Relaxed structures from a DFT study of the aqueous equilibrium [Co(H2O)6]²⁺ + C7H6N2 ⇌ [Co(C7H6N2)(H2O)5]²⁺ + H2O; ligand, in any protonation state: benzimidazole

They can include metastable forms and fragments. Learned potentials proposed many of the starting structures.

A dissolved species (7 C, 1 Co, 16 H, 2 N and 5 O atoms, charge +2, quartet), relaxed in B3LYP-D4 in a continuum of water:
31
pbc="F F F"
Co -0.74 -1.47 -0.404
C 0.729 1.207 0.396
C 1.435 1.493 -0.783
C 2.229 2.638 -0.796
C 2.325 3.487 0.329
C 1.629 3.218 1.505
C 0.834 2.067 1.513
N 0.024 1.503 2.484
C -0.522 0.382 1.969
N -0.131 0.16 0.723
H 1.36 0.848 -1.658
H 2.791 2.887 -1.699
H 2.959 4.375 0.275
H 1.696 3.869 2.379
H -1.203 -0.252 2.535
O -1.059 -0.299 -2.172
O -1.391 -3.191 -1.525
O 1.218 -2.024 -1.024
O -0.595 -2.825 1.242
O -2.781 -1.084 0.185
H -0.138 1.859 3.424
H -0.366 -0.379 -2.847
H -1.156 0.655 -2.019
H -2.262 -3.54 -1.278
H -1.431 -3.061 -2.487
H 1.28 -2.876 -1.486
H 1.718 -1.395 -1.568
H -1.199 -2.646 1.981
H -0.725 -3.762 1.022
H -3.09 -0.179 0.019
H -3.439 -1.661 -0.236

A dissolved species (7 C, 1 Co, 14 H, 2 N and 4 O atoms, charge +2, quartet), relaxed in B3LYP-D4 in a continuum of water:
28
pbc="F F F"
Co -0.938 -1.39 0.874
C 1.502 1.877 -0.318
C 1.836 2.861 -1.254
C 1.123 2.851 -2.452
C 0.117 1.891 -2.706
C -0.211 0.912 -1.771
C 0.493 0.918 -0.56
N 0.404 0.085 0.555
C 1.315 0.518 1.418
N 1.99 1.583 0.944
H 2.617 3.596 -1.054
H 1.348 3.6 -3.214
H -0.413 1.918 -3.662
H -0.981 0.164 -1.973
H 1.506 0.083 2.398
O -2.68 -0.326 0.435
O 0.736 -2.645 1.524
O -1.243 -2.842 -0.54
O -1.607 -1.738 2.782
H 2.73 2.077 1.441
H -3.518 -0.805 0.547
H -2.729 0.087 -0.443
H 1.502 -2.619 0.928
H 0.527 -3.588 1.628
H -0.486 -3.351 -0.875
H -1.796 -2.624 -1.31
H -2.17 -1.066 3.201
H -0.972 -2.027 3.457

A dissolved species (7 C, 1 Co, 16 H, 2 N and 5 O atoms, charge +2, quartet), relaxed in B3LYP-D4 in a continuum of water:
31
pbc="F F F"
Co -1.156 0.843 0.907
C 2.262 -0.462 -1.394
C 3.029 -1.467 -1.991
C 2.552 -2.771 -1.872
C 1.352 -3.056 -1.182
C 0.591 -2.05 -0.591
C 1.06 -0.732 -0.7
N 0.542 0.472 -0.226
C 1.388 1.414 -0.616
N 2.428 0.91 -1.314
H 3.955 -1.238 -2.523
H 3.117 -3.591 -2.321
H 1.013 -4.092 -1.113
H -0.338 -2.278 -0.067
H 1.282 2.478 -0.409
O -0.719 -0.634 2.374
O -0.195 2.319 2.119
O -2.897 1.266 2.103
O -2.385 -0.503 -0.22
O -1.68 2.429 -0.461
H -2.594 -1.339 0.228
H -1.327 -0.663 3.13
H -3.642 0.66 1.964
H -1.734 2.166 -1.394
H 0.053 3.135 1.655
H -0.624 -1.554 2.079
H 3.194 1.455 -1.705
H -2.035 -0.76 -1.088
H -0.701 2.607 2.896
H -3.27 2.157 2.003
H -2.521 2.876 -0.271

A dissolved species (7 C, 1 Co, 16 H, 2 N and 5 O atoms, charge +2, quartet), relaxed in B3LYP-D4 in a continuum of water:
31
pbc="F F F"
Co 0.779 -1.268 -0.748
C -1.058 1.526 1.987
C -1.572 2.791 2.289
C -1.574 3.726 1.256
C -1.081 3.407 -0.029
C -0.571 2.145 -0.325
C -0.56 1.193 0.706
N -0.123 -0.131 0.731
C -0.347 -0.568 1.961
N -0.902 0.379 2.747
H -1.951 3.029 3.284
H -1.965 4.729 1.444
H -1.103 4.17 -0.811
H -0.199 1.903 -1.32
H -0.117 -1.569 2.323
O -0.549 -0.513 -2.274
O -0.566 -2.891 -0.305
O 2.222 0.214 -1.248
O 2.182 -2.166 0.588
O 1.714 -2.467 -2.27
H 1.891 1.008 -1.699
H 1.793 -2.7 1.3
H -0.429 -3.698 -0.828
H -0.675 -1.13 -3.014
H 1.467 -3.406 -2.284
H -1.507 -2.676 -0.405
H -1.155 0.258 3.725
H 2.836 -2.742 0.16
H 1.602 -2.157 -3.183
H 2.963 -0.103 -1.789
H -1.444 -0.292 -1.969

A dissolved species with 12 outer waters (7 C, 1 Co, 40 H, 2 N and 17 O atoms, charge +2, quartet), relaxed in B3LYP-D4 in a continuum of water:
67
pbc="F F F"
Co 0.277 -0.512 1.026
C -0.855 2.325 4.111
C -1.156 3.628 4.521
C -1.03 4.629 3.56
C -0.617 4.338 2.24
C -0.32 3.038 1.836
C -0.445 2.018 2.792
N -0.226 0.646 2.702
C -0.486 0.155 3.902
N -0.866 1.113 4.778
H -1.471 3.845 5.543
H -1.253 5.663 3.833
H -0.529 5.154 1.519
H 0 2.82 0.819
H -0.415 -0.895 4.179
O -1.25 0.501 -0.065
O -1.242 -1.954 1.652
O 1.767 0.792 0.29
O 1.754 -1.587 2.155
O 0.682 -1.793 -0.684
H 1.432 1.379 -0.432
H 1.387 -2.12 2.877
H -1.442 -2.545 0.887
H -1.438 0.214 -0.992
H -0.086 -2.403 -0.831
H -2.06 -1.432 1.797
H -1.11 0.957 5.754
H 2.286 -2.206 1.597
H 0.809 -1.267 -1.519
H 2.565 0.34 -0.091
H -2.089 0.414 0.434
O 0.936 2.232 -1.865
H 0.013 2.485 -2.103
H 1.526 2.952 -2.186
O -1.724 -0.157 -2.673
H -0.83 -0.425 -2.965
H -2.295 -0.956 -2.718
O 2.63 4.238 -2.73
H 3.192 4.561 -2.008
H 3.256 3.935 -3.406
O -1.203 -6.104 -0.839
H -1.184 -6.538 0.029
H -0.362 -6.356 -1.253
O 2.982 -2.918 0.145
H 3.151 -3.86 -0.008
H 2.129 -2.698 -0.308
O -1.685 2.632 -2.667
H -2.254 2.953 -1.951
H -1.865 1.667 -2.717
O 3.751 -0.699 -3.516
H 4.072 -1.552 -3.85
H 4.164 -0.035 -4.09
O -1.499 -3.372 -0.675
H -1.401 -4.351 -0.735
H -2.19 -3.113 -1.324
O -3.287 -0.03 1.766
H -4.233 -0.163 1.603
H -3.24 0.569 2.528
O 1.056 -0.306 -2.908
H 1.088 0.628 -2.584
H 1.964 -0.497 -3.229
O 3.989 -0.457 -0.701
H 3.816 -1.38 -0.419
H 3.955 -0.495 -1.681
O -3.326 -2.426 -2.555
H -3.436 -2.96 -3.358
H -4.229 -2.261 -2.239
